Relaxed structures from a DFT study of these cases:
- an O vacancy with added N near the interface of amorphous Al2O3 on amorphous InGaZn4O7
- an O vacancy near the interface of amorphous Al2O3 on amorphous InGaZn4O7

They can include metastable forms and reference structures, such as a clean host or a free molecule. Learned potentials proposed many of the starting structures, and made any amorphous part.

A periodic cell (Al52Ga11In11NO154Zn44, charge +2, net moment 1 μB), relaxed in HSE06:
273
Lattice="11 0 0 0 11 0 0 0 25.5228" pbc="T T T"
Zn 3.529 4.386 0.047
O 8.536 7.768 0.142
Zn 0.542 1.359 0.189
O 5.498 3.93 0.178
Al 10.664 4.594 0.325
Zn 5.072 8.649 0.339
Zn 2.193 7.004 0.391
Zn 10.484 7.92 0.428
Ga 6.622 0.498 0.484
O 6.969 9.724 0.541
In 7.55 5.834 0.675
O 3.182 8.859 0.752
Zn 8.6 2.299 1.406
O 2.974 5.62 1.412
O 5.99 7.212 1.392
O 3.928 1.882 1.655
O 10.421 1.565 1.82
O 6.847 1.358 2.091
O 7.762 3.976 2.065
O 10.857 4.483 2.111
O 0.87 7.605 2.089
In 7.728 8.461 2.091
In 5.715 3.201 2.261
Zn 4.453 6.523 2.361
O 8.634 6.59 2.535
Zn 1.357 5.693 2.58
Zn 2.374 8.907 2.604
Zn 10.678 10.902 2.774
O 9.526 9.348 2.948
Ga 3.053 0.98 3.019
O 1.666 10.698 3.018
Zn 0.332 2.801 3.155
O 4.875 4.886 3.302
Zn 10.5 7.7 3.534
In 8.943 4.827 3.624
O 3.791 7.913 3.612
O 6.954 9.572 3.639
O 4.388 0.021 3.816
Zn 6.306 0.635 3.839
O 2.179 2.45 3.803
O 5.53 2.541 4.357
Zn 5.28 8.935 4.437
O 1.964 5.456 4.45
In 3.461 3.861 4.625
Ga 8.639 9.986 4.606
O 10.216 3.403 4.691
O 10.273 0.147 4.78
Zn 5.771 5.722 4.827
O 0.948 8.394 4.86
O 9.972 6.32 5.014
Zn 2.628 7.301 5.085
Zn 1.067 10.35 5.067
O 7.59 5.008 5.275
O 7.664 0.411 5.351
O 6.364 7.369 5.569
Zn 4.238 0.491 5.693
In 0.393 4.83 5.741
O 8.934 8.628 5.827
Zn 9.408 1.53 5.928
Ga 8.141 6.842 5.907
O 4.659 4.638 6.086
O 2.385 0.204 6.206
In 6.448 3.22 6.183
O 5.015 9.732 6.194
In 10.779 7.944 6.582
O 1.804 3.577 6.702
O 3.269 7.67 6.867
Zn 6.589 10.796 6.877
O 5.355 1.455 7
Zn 1.504 1.669 6.982
O 8.195 2.45 7.157
Zn 5.334 8.11 7.226
O 0.565 6.145 7.435
Zn 2.831 9.568 7.41
O 10.708 1.449 7.595
O 0.834 9.317 7.635
O 8.724 6.841 7.736
Zn 4.711 5.15 7.961
O 6.271 4.042 8.205
Zn 2.307 6.813 8.28
O 6.713 9.63 8.409
Ga 1.99 3.824 8.546
Zn 4.245 1.176 8.561
Zn 9.723 2.833 8.563
O 5.64 6.765 8.572
Zn 0.075 10.792 8.574
Zn 7.023 2.369 8.806
Zn 7.343 5.588 8.852
O 3.846 10.293 8.946
O 2.596 2.125 8.954
Zn 10.297 5.697 8.979
O 3.154 5.094 9.132
In 8.246 8.46 9.051
O 8.841 4.438 9.406
O 0.441 3.976 9.489
O 9.484 10.047 9.584
O 5.694 1.417 9.916
O 2.501 7.597 9.986
O 8.602 1.999 10.115
Zn 5.661 10.216 10.062
O 1.161 10.916 10.22
O 10.567 7.02 10.361
O 7.587 7.058 10.429
Zn 5.573 7.285 10.438
Ga 8.559 0.275 10.721
In 2.848 9.581 10.689
In 2.121 1.636 10.956
Ga 8.495 3.641 11.148
Zn 3.535 5.16 11.152
Ga 1.192 7.17 11.169
Zn 10.747 9.761 11.174
O 4.758 8.832 11.286
O 7.157 10.345 11.304
Ga 5.465 2.446 11.393
O 6.689 3.842 11.425
Zn 0.444 4.351 11.444
O 3.796 3.243 11.665
Zn 9.048 6.898 11.724
O 3.431 0.317 11.855
O 9.647 4.87 11.965
O 5.009 6.117 11.986
O 1.21 8.802 12.008
O 9.79 0.209 12.09
O 0.712 2.552 12.181
O 1.762 5.673 12.182
O 9.36 8.607 12.619
Zn 6.557 5.281 12.807
Ga 10.203 1.703 12.966
O 8.588 2.598 12.997
Zn 4.623 7.797 12.989
Zn 7.692 9.528 12.96
O 5.677 1.542 13.092
Al 4.109 0.596 13.433
Zn 0.001 8.775 13.607
Zn 4.207 3.458 13.715
O 8.062 6.149 13.746
Zn 9.814 5.281 13.887
O 2.895 7.552 13.923
Ga 7.127 2.3 14.088
Al 1.812 6.052 14.133
O 6.326 8.309 14.065
O 3.234 1.861 14.222
Zn 1.498 2.65 14.237
O 6.191 3.939 14.312
O 0.188 6.952 14.276
O 0.526 4.437 14.428
O 4.188 10.043 14.365
O 10.99 1.44 14.558
N 3.402 5.011 14.619
O 7.189 10.653 14.573
O 1.219 9.823 14.757
Al 2.778 8.987 14.919
Al 7.503 7.285 15.002
Al 5.782 9.725 15.194
Al 0.295 0.078 15.578
O 7.824 1.881 15.828
O 4 5.293 15.809
O 8.986 7.843 15.934
O 9.655 10.461 15.94
Al 8.054 0.164 15.986
Al 6.049 4.565 15.995
Al 10.9 7.012 16.026
O 6.5 6.298 16.086
O 1.871 3.184 16.247
Al 0.499 4.453 16.251
O 1.507 6.021 16.264
O 5.05 3.091 16.499
O 10.012 5.567 16.493
O 3.053 8.378 16.537
O 5.396 0.064 16.558
O 6.393 8.8 16.627
O 7.573 4.154 16.915
Al 3.414 3.409 16.985
Al 9.63 9.076 17.021
O 0.868 0.558 17.09
O 0.261 8.392 17.075
O 10.691 3.288 17.334
Al 3.112 6.283 17.344
Al 5.132 1.536 17.455
Al 1.115 2.158 17.539
Al 7.919 2.535 17.525
Al 8.633 5.379 17.574
Al 6.233 7.325 17.669
O 7.702 10.944 17.738
Al 1.891 8.696 17.836
O 3.387 1.737 17.872
Al 6.094 10.088 17.931
O 3.041 4.614 18.15
O 4.839 6.391 18.236
O 6.409 2.32 18.465
O 7.657 6.565 18.458
O 2.309 7.196 18.625
O 9.117 1.912 18.697
O 9.455 9.496 18.706
O 2.222 10.1 18.816
O 5.748 8.731 18.989
Al 10.344 3.243 19.141
O 9.134 4.601 19.116
Al 9.012 0.2 19.214
O 5.072 0.259 19.161
Al 3.232 0.5 19.196
O 1.262 2.789 19.188
Al 2.5 4.105 19.795
Al 5.812 3.153 19.876
Al 5.082 5.963 19.97
O 6.409 4.776 20.059
O 1.022 5.293 20.055
Al 8.097 5.682 20.136
O 0.692 8.454 20.136
Al 9.971 8.559 20.074
O 4.022 3.058 20.204
O 10.67 0.3 20.268
Al 1.924 6.973 20.331
O 9.211 7.075 20.4
Al 1.181 10.178 20.427
O 7.783 10.94 20.505
O 3.514 5.559 20.638
Al 4.932 8.649 20.556
O 2.459 0.437 20.789
Al 6.105 0.375 20.765
O 10.44 3.091 20.964
O 3.229 8.337 20.969
O 5.769 7.167 21.114
O 5.982 2.068 21.24
Al 0.461 4.441 21.465
O 9.483 9.23 21.631
O 5.271 10.043 21.551
Al 10.731 1.477 21.667
Al 4.346 2.59 21.933
O 2.114 3.824 21.948
O 8.363 5.575 21.987
O 1.777 6.636 22.125
Al 8.99 7.329 22.161
Al 8.393 10.533 22.218
O 0.923 10.105 22.352
O 9.219 1.165 22.522
Al 3.249 5.346 22.509
Al 2.333 0.329 22.582
Al 2.933 8.067 22.743
O 3.962 1.121 22.789
O 4.686 4.085 22.836
O 1.07 1.661 22.894
O 6.836 0.298 22.992
O 10.717 4.854 23
Al 5.941 7.22 23.044
O 7.587 7.96 22.956
O 4.179 6.827 23.128
O 10.408 7.517 23.229
Al 5.064 10.561 23.349
O 7.513 3.401 23.396
Al 8.883 4.631 23.356
Al 10.593 9.329 23.369
O 3.238 9.834 23.448
Al 7.868 1.677 23.542
Al 1.626 3.281 23.748
Al 0.78 6.377 23.661
O 8.947 9.958 23.878
Al 6.015 4.245 24.023
O 5.715 8.873 24.036
O 2.237 5.078 24.053
O 6.537 5.898 24.172
O 1.912 7.862 24.21
Al 7.675 8.898 24.52
O 3.018 2.747 24.707
Al 2.1 9.577 24.982
O 5.032 0.409 25.058
O 0.385 3.179 25.083
O 9.039 4.749 25.134
O 0.281 9.537 25.072
O 7.987 1.486 25.26
O 2.151 0.338 25.432
O 0.312 6.169 25.416
Al 3.605 1.352 25.52

A periodic cell (Al52Ga11In11NO154Zn44, charge +1), relaxed in HSE06:
273
Lattice="11 0 0 0 11 0 0 0 25.5228" pbc="T T T"
Al 3.606 1.35 0.013
Zn 3.561 4.392 0.042
Zn 0.546 1.356 0.182
O 5.514 3.906 0.169
O 8.542 7.765 0.154
Al 10.67 4.6 0.333
Zn 2.222 6.965 0.346
Zn 10.497 7.911 0.433
Zn 5.075 8.637 0.355
Ga 6.629 0.496 0.493
O 6.98 9.726 0.562
In 7.559 5.832 0.652
O 3.182 8.839 0.757
Zn 8.611 2.296 1.411
O 2.987 5.617 1.422
O 6.001 7.205 1.409
O 3.945 1.867 1.672
O 10.43 1.561 1.827
O 6.86 1.357 2.101
O 7.773 3.98 2.056
O 10.861 4.488 2.118
O 0.862 7.599 2.096
In 7.735 8.454 2.1
In 5.724 3.198 2.257
Zn 4.458 6.522 2.371
O 8.655 6.592 2.543
Zn 1.365 5.702 2.579
Zn 2.366 8.89 2.599
Zn 10.69 10.899 2.782
Ga 3.057 0.967 3.028
O 9.529 9.352 2.956
O 1.673 10.685 3.032
Zn 0.339 2.801 3.155
O 4.88 4.879 3.304
Zn 10.492 7.69 3.537
In 8.949 4.826 3.625
O 3.79 7.908 3.621
O 6.955 9.566 3.647
O 4.396 0.014 3.827
Zn 6.312 0.633 3.846
O 2.184 2.443 3.804
O 5.541 2.538 4.358
Zn 5.28 8.933 4.441
O 1.965 5.451 4.454
In 3.461 3.856 4.625
Ga 8.642 9.984 4.609
O 10.221 3.4 4.691
O 10.278 0.144 4.789
Zn 5.772 5.716 4.831
O 0.942 8.382 4.867
O 9.971 6.31 5.027
Zn 2.625 7.298 5.092
Zn 1.064 10.335 5.09
O 7.591 5.004 5.272
O 7.667 0.406 5.359
O 6.363 7.362 5.575
Zn 4.244 0.483 5.702
In 0.395 4.826 5.748
O 8.933 8.621 5.823
Zn 9.418 1.525 5.936
Ga 8.14 6.837 5.913
O 4.658 4.633 6.087
O 2.393 0.201 6.21
In 6.454 3.215 6.182
O 5.022 9.726 6.2
In 10.773 7.936 6.593
O 1.806 3.572 6.703
O 3.266 7.669 6.874
Zn 6.596 10.788 6.886
O 5.361 1.45 7.003
Zn 1.514 1.661 7.001
O 8.203 2.452 7.153
Zn 5.338 8.108 7.236
O 0.564 6.142 7.444
Zn 2.827 9.564 7.421
O 10.713 1.445 7.603
O 0.824 9.337 7.611
O 8.725 6.845 7.739
Zn 4.713 5.144 7.964
O 6.276 4.041 8.198
Zn 2.309 6.804 8.288
O 6.715 9.619 8.416
Zn 4.252 1.168 8.568
Zn 9.736 2.835 8.567
Ga 1.994 3.82 8.55
O 5.639 6.76 8.576
Zn 0.079 10.791 8.596
Zn 7.033 2.373 8.805
O 2.596 2.114 8.944
Zn 7.345 5.586 8.862
Zn 10.303 5.7 9.006
O 3.845 10.284 8.951
O 3.155 5.094 9.128
In 8.252 8.455 9.07
O 8.844 4.436 9.398
O 0.443 3.977 9.485
O 9.485 10.047 9.587
O 5.707 1.411 9.909
O 2.471 7.602 9.987
O 8.601 1.996 10.105
Zn 5.651 10.203 10.073
O 1.166 10.911 10.236
O 10.549 7.047 10.369
O 7.584 7.051 10.436
Zn 5.569 7.282 10.444
Ga 8.547 0.274 10.714
In 2.844 9.569 10.703
In 2.146 1.631 10.965
Ga 8.503 3.639 11.148
Zn 3.516 5.164 11.173
Ga 1.176 7.17 11.192
Zn 10.736 9.759 11.205
O 4.752 8.817 11.301
O 7.154 10.329 11.3
Ga 5.473 2.448 11.383
O 6.693 3.849 11.398
Zn 0.457 4.338 11.458
O 3.797 3.236 11.621
O 3.476 0.305 11.829
Zn 9.036 6.906 11.755
O 9.658 4.869 11.947
O 5.008 6.117 11.974
O 1.207 8.804 12.029
O 9.769 0.215 12.082
O 0.709 2.532 12.157
O 1.761 5.666 12.165
O 9.362 8.629 12.635
Zn 6.562 5.294 12.783
Ga 10.202 1.702 12.957
O 8.593 2.611 12.976
Zn 4.617 7.767 13.022
Zn 7.685 9.542 12.977
O 5.696 1.564 13.085
Al 4.132 0.592 13.418
Zn 0.004 8.757 13.644
Zn 4.222 3.501 13.682
O 8.084 6.18 13.683
Zn 9.828 5.269 13.878
O 2.886 7.545 13.941
O 3.239 1.865 14.149
Ga 7.134 2.349 14.085
O 6.32 8.301 14.092
Zn 1.494 2.611 14.248
Al 1.848 6.007 14.192
O 6.235 3.996 14.298
O 0.191 6.921 14.262
O 0.503 4.389 14.412
O 4.175 10.041 14.374
O 10.985 1.399 14.535
O 7.16 10.65 14.578
N 3.339 4.901 14.698
O 1.206 9.812 14.811
Al 2.766 8.976 14.934
Al 7.555 7.292 14.971
Al 5.761 9.737 15.224
Al 0.276 0.091 15.621
O 4.219 5.604 15.745
O 7.81 1.887 15.793
O 9.023 7.853 15.895
O 9.631 10.455 15.945
Al 8.04 0.172 15.976
Al 6.025 4.647 15.982
Al 10.876 6.959 16.019
O 6.679 6.324 16.146
O 1.852 3.111 16.211
Al 0.448 4.368 16.244
O 1.476 5.987 16.243
O 4.886 3.191 16.357
Al 3.321 4.001 16.354
O 9.95 5.506 16.433
O 5.323 0.124 16.578
O 3.037 8.345 16.562
O 6.384 8.875 16.667
O 7.469 4.097 16.98
Al 9.633 9.066 17.018
O 0.803 0.55 17.146
O 0.237 8.34 17.093
Al 4.848 1.676 17.272
O 10.739 3.213 17.346
Al 3.219 6.451 17.323
Al 7.767 2.436 17.54
Al 8.578 5.329 17.548
Al 1.388 2.091 17.602
O 7.672 0.042 17.736
Al 6.32 7.397 17.718
O 3.223 1.542 17.926
O 3.07 4.699 17.95
Al 1.837 8.681 17.856
Al 6.051 10.193 17.98
O 4.894 6.482 18.255
O 6.183 2.279 18.363
O 7.7 6.562 18.487
O 2.319 7.207 18.637
O 9.011 1.949 18.74
O 9.411 9.501 18.7
O 2.178 10.044 18.859
O 5.86 8.76 19.026
Al 10.346 3.208 19.087
O 9.177 4.61 19.094
Al 8.982 0.221 19.218
Al 3.254 0.381 19.249
O 1.293 2.861 19.207
O 5.04 0.135 19.302
Al 2.543 4.169 19.576
Al 5.74 3.135 19.817
O 6.42 4.742 20.026
Al 5.126 5.968 19.968
O 3.976 3.113 20.148
O 1.091 5.295 20.064
Al 8.136 5.654 20.124
Al 9.946 8.56 20.072
O 0.667 8.434 20.161
O 10.646 0.291 20.272
Al 1.954 6.968 20.338
O 9.214 7.071 20.418
Al 1.151 10.159 20.448
O 7.766 10.953 20.525
O 3.538 5.577 20.602
Al 4.977 8.659 20.561
O 2.429 0.411 20.815
Al 6.08 0.371 20.835
O 10.458 3.066 20.942
O 3.259 8.347 20.971
O 5.795 7.16 21.13
O 5.907 2.081 21.209
Al 0.555 4.358 21.427
O 9.47 9.228 21.641
O 5.302 9.998 21.633
Al 10.728 1.468 21.67
Al 4.241 2.634 21.891
O 2.185 3.782 22.036
O 8.382 5.553 21.992
O 1.812 6.635 22.13
Al 8.991 7.311 22.167
Al 8.39 10.539 22.22
O 0.908 10.098 22.374
O 9.224 1.164 22.538
Al 3.269 5.347 22.503
Al 2.321 0.331 22.597
Al 2.95 8.074 22.74
O 3.94 1.144 22.788
O 4.697 4.096 22.828
O 1.051 1.653 22.923
O 6.829 0.327 22.994
O 10.78 4.814 22.967
O 7.598 7.937 22.982
O 4.191 6.837 23.135
Al 5.949 7.219 23.051
O 10.412 7.502 23.232
Al 8.942 4.598 23.329
O 7.538 3.4 23.396
Al 10.581 9.319 23.375
Al 5.056 10.565 23.373
O 3.238 9.843 23.468
Al 7.874 1.68 23.551
Al 0.793 6.367 23.643
Al 1.629 3.295 23.773
O 8.936 9.957 23.886
Al 6.03 4.235 24.004
O 2.265 5.106 24.085
O 5.731 8.872 24.068
O 6.52 5.895 24.193
O 1.912 7.871 24.203
Al 7.673 8.891 24.532
O 3.003 2.748 24.749
Al 2.096 9.569 24.989
O 5.034 0.41 25.071
O 0.384 3.181 25.103
O 9.061 4.755 25.112
O 0.275 9.533 25.081
O 7.992 1.485 25.27
O 0.322 6.168 25.41
O 2.155 0.326 25.464

A periodic cell (Al52Ga11In11NO154Zn44, charge +1), relaxed in HSE06:
273
Lattice="11 0 0 0 11 0 0 0 25.5228" pbc="T T T"
Al 3.614 1.346 0.012
Zn 3.562 4.396 0.029
Zn 0.554 1.351 0.174
O 5.518 3.905 0.156
O 8.539 7.743 0.152
Al 10.678 4.588 0.333
Zn 2.214 6.977 0.369
Zn 10.494 7.893 0.42
Zn 5.078 8.627 0.358
Ga 6.635 0.486 0.495
O 6.984 9.715 0.564
In 7.553 5.814 0.65
O 3.188 8.838 0.763
Zn 8.613 2.291 1.4
O 2.987 5.609 1.417
O 6.004 7.192 1.409
O 3.949 1.861 1.672
O 10.432 1.556 1.817
O 6.863 1.356 2.096
O 7.771 3.975 2.052
O 10.862 4.476 2.119
O 0.87 7.589 2.093
In 7.739 8.441 2.1
In 5.721 3.193 2.247
Zn 4.454 6.518 2.367
O 8.666 6.586 2.547
Zn 1.367 5.689 2.579
Zn 2.365 8.889 2.606
Zn 10.694 10.892 2.771
O 9.531 9.347 2.943
Ga 3.056 0.962 3.027
O 1.673 10.682 3.031
Zn 0.337 2.788 3.155
O 4.88 4.873 3.294
Zn 10.49 7.684 3.528
In 8.952 4.817 3.622
O 3.79 7.903 3.619
O 6.955 9.566 3.633
O 4.394 0.009 3.826
Zn 6.306 0.631 3.84
O 2.183 2.438 3.801
O 5.532 2.537 4.35
Zn 5.283 8.931 4.431
O 1.966 5.444 4.453
In 3.465 3.849 4.617
Ga 8.641 9.987 4.593
O 10.219 3.389 4.692
O 10.275 0.145 4.777
Zn 5.768 5.713 4.819
O 0.936 8.377 4.861
O 9.975 6.3 5.026
Zn 2.618 7.295 5.087
Zn 1.05 10.33 5.104
O 7.666 0.41 5.342
O 7.589 5.002 5.263
O 6.357 7.36 5.556
Zn 4.236 0.472 5.705
In 0.396 4.819 5.748
O 8.93 8.618 5.799
Zn 9.417 1.533 5.918
Ga 8.134 6.839 5.895
O 4.654 4.634 6.079
O 2.385 0.204 6.211
In 6.447 3.215 6.171
O 5.041 9.728 6.189
In 10.762 7.923 6.586
O 1.801 3.575 6.715
O 3.253 7.684 6.869
Zn 6.601 10.802 6.877
O 5.351 1.454 7.001
Zn 1.512 1.663 7.014
O 8.187 2.439 7.139
Zn 5.317 8.109 7.214
O 0.567 6.139 7.445
Zn 2.794 9.568 7.433
O 10.704 1.453 7.599
O 0.793 9.355 7.584
O 8.727 6.858 7.718
Zn 4.71 5.139 7.959
O 6.276 4.044 8.187
Zn 2.314 6.801 8.286
O 6.726 9.659 8.421
Zn 9.71 2.834 8.546
O 5.639 6.765 8.547
Zn 4.236 1.166 8.563
Ga 1.993 3.83 8.561
Zn 0.06 10.795 8.6
Zn 7.009 2.365 8.791
Zn 7.349 5.596 8.836
O 2.583 2.118 8.944
O 3.826 10.29 8.943
Zn 10.314 5.692 9.011
In 8.256 8.472 9.041
O 3.162 5.101 9.133
O 8.845 4.438 9.365
O 0.457 3.99 9.519
O 9.483 10.051 9.599
O 5.686 1.414 9.912
O 2.472 7.617 9.977
O 8.581 2.007 10.085
Zn 5.669 10.227 10.071
O 1.154 10.914 10.234
O 7.582 7.069 10.402
O 10.553 7.051 10.359
Zn 5.565 7.285 10.412
Ga 8.548 0.291 10.713
In 2.842 9.585 10.708
In 2.109 1.646 10.961
Ga 8.48 3.648 11.125
Zn 3.52 5.173 11.196
Ga 1.179 7.176 11.178
Zn 10.736 9.776 11.239
O 4.767 8.845 11.254
O 7.156 10.367 11.327
Ga 5.458 2.463 11.377
O 6.67 3.869 11.372
Zn 0.448 4.368 11.486
O 3.777 3.239 11.622
Zn 9.02 6.936 11.723
O 3.429 0.328 11.854
O 9.627 4.894 11.903
O 5.014 6.148 11.966
O 1.208 8.798 12.033
O 9.775 0.25 12.072
O 0.697 2.558 12.182
O 1.774 5.697 12.203
O 9.386 8.632 12.642
Zn 6.539 5.282 12.791
Ga 10.164 1.737 12.983
O 8.54 2.603 12.951
Zn 4.726 7.851 12.984
Zn 7.731 9.594 12.999
O 5.64 1.611 13.105
Al 4.087 0.645 13.434
Zn 4.243 3.466 13.691
O 8.042 6.212 13.671
Zn 0.022 8.683 13.661
Zn 9.757 5.312 13.83
O 3.006 7.674 13.905
Ga 7.127 2.331 14.12
O 6.35 8.378 14.075
O 3.168 1.886 14.21
Zn 1.422 2.614 14.225
Al 2.03 6.207 14.206
O 6.225 3.986 14.309
O 0.236 6.825 14.27
O 4.209 10.126 14.383
O 10.966 1.328 14.528
O 0.044 4.099 14.498
N 3.318 4.876 14.633
O 7.194 10.715 14.584
O 1.219 9.778 14.787
Al 7.523 7.315 14.981
Al 2.831 9.065 14.95
Al 5.789 9.802 15.229
Al 0.259 0.02 15.599
O 4.207 5.569 15.681
O 7.813 1.896 15.824
O 8.985 7.772 15.931
Al 8.056 0.181 16.028
Al 5.976 4.675 15.982
O 9.63 10.401 15.963
O 1.775 6.235 16.102
O 6.562 6.383 16.107
Al 0.117 6.88 16.073
Al 10.966 3.964 16.224
O 1.607 3.145 16.322
Al 3.165 4.038 16.314
O 4.775 3.226 16.353
O 5.383 0.162 16.589
O 3.141 8.51 16.583
O 10.188 5.532 16.715
O 6.382 8.893 16.653
O 7.497 4.224 16.916
Al 9.63 8.988 17.019
O 0.854 0.5 17.099
O 0.283 8.351 17.07
O 9.942 3.032 17.246
Al 4.965 1.734 17.266
Al 3.24 6.476 17.288
Al 8.056 2.616 17.507
Al 1.612 1.908 17.619
Al 8.643 5.369 17.612
Al 6.308 7.396 17.686
Al 1.888 8.727 17.83
O 7.725 10.932 17.767
O 3.026 4.721 17.918
O 3.317 1.505 17.961
Al 6.08 10.184 17.984
O 4.895 6.456 18.232
O 6.305 2.36 18.289
O 7.698 6.581 18.494
O 2.342 7.237 18.61
O 9.464 9.44 18.715
O 2.214 10.063 18.883
O 8.89 1.876 18.995
O 1.124 2.925 18.964
O 5.824 8.744 19.008
Al 10.233 3.098 19.122
Al 8.943 0.135 19.245
O 9.13 4.572 19.165
O 5.124 0.154 19.322
Al 3.356 0.332 19.303
Al 2.518 4.199 19.527
Al 5.777 3.122 19.765
Al 5.126 5.962 19.947
O 6.412 4.743 20.037
O 3.967 3.11 20.096
O 1.101 5.292 20.054
Al 9.989 8.525 20.095
Al 8.101 5.658 20.16
O 0.707 8.419 20.184
O 10.682 0.252 20.291
Al 1.981 6.976 20.32
O 9.232 7.045 20.439
Al 1.18 10.15 20.463
O 3.534 5.582 20.578
Al 4.993 8.646 20.564
O 7.764 10.823 20.567
O 2.457 0.427 20.824
Al 6.122 0.359 20.892
O 10.525 3.028 20.95
O 3.273 8.343 20.971
O 5.81 7.146 21.119
O 5.912 2.084 21.178
Al 0.556 4.369 21.424
O 5.283 9.988 21.64
Al 10.741 1.43 21.684
O 9.525 9.199 21.672
Al 4.251 2.633 21.853
O 2.187 3.768 22.012
O 8.364 5.556 22.021
O 1.819 6.626 22.122
Al 9.006 7.299 22.186
Al 8.407 10.49 22.24
O 0.944 10.084 22.39
O 9.229 1.133 22.537
Al 3.273 5.339 22.483
Al 2.343 0.33 22.612
Al 2.957 8.066 22.738
O 3.96 1.152 22.783
O 4.7 4.091 22.804
O 1.064 1.635 22.937
O 6.826 0.322 22.972
O 10.776 4.811 22.96
Al 5.958 7.21 23.043
O 7.602 7.95 22.969
O 4.2 6.827 23.121
Al 8.944 4.589 23.338
O 10.421 7.483 23.261
O 7.544 3.386 23.391
Al 10.601 9.302 23.378
Al 5.056 10.552 23.38
Al 7.881 1.666 23.541
O 3.254 9.838 23.478
Al 0.811 6.352 23.646
Al 1.641 3.28 23.763
O 8.945 9.94 23.905
Al 6.031 4.227 23.986
O 2.27 5.09 24.065
O 5.738 8.86 24.073
O 6.526 5.888 24.185
O 1.928 7.859 24.205
Al 7.674 8.876 24.539
O 3.012 2.743 24.748
Al 2.106 9.563 24.99
O 5.041 0.402 25.072
O 0.392 3.176 25.093
O 9.066 4.741 25.118
O 0.286 9.518 25.087
O 7.995 1.47 25.261
O 0.336 6.151 25.413
O 2.164 0.321 25.46
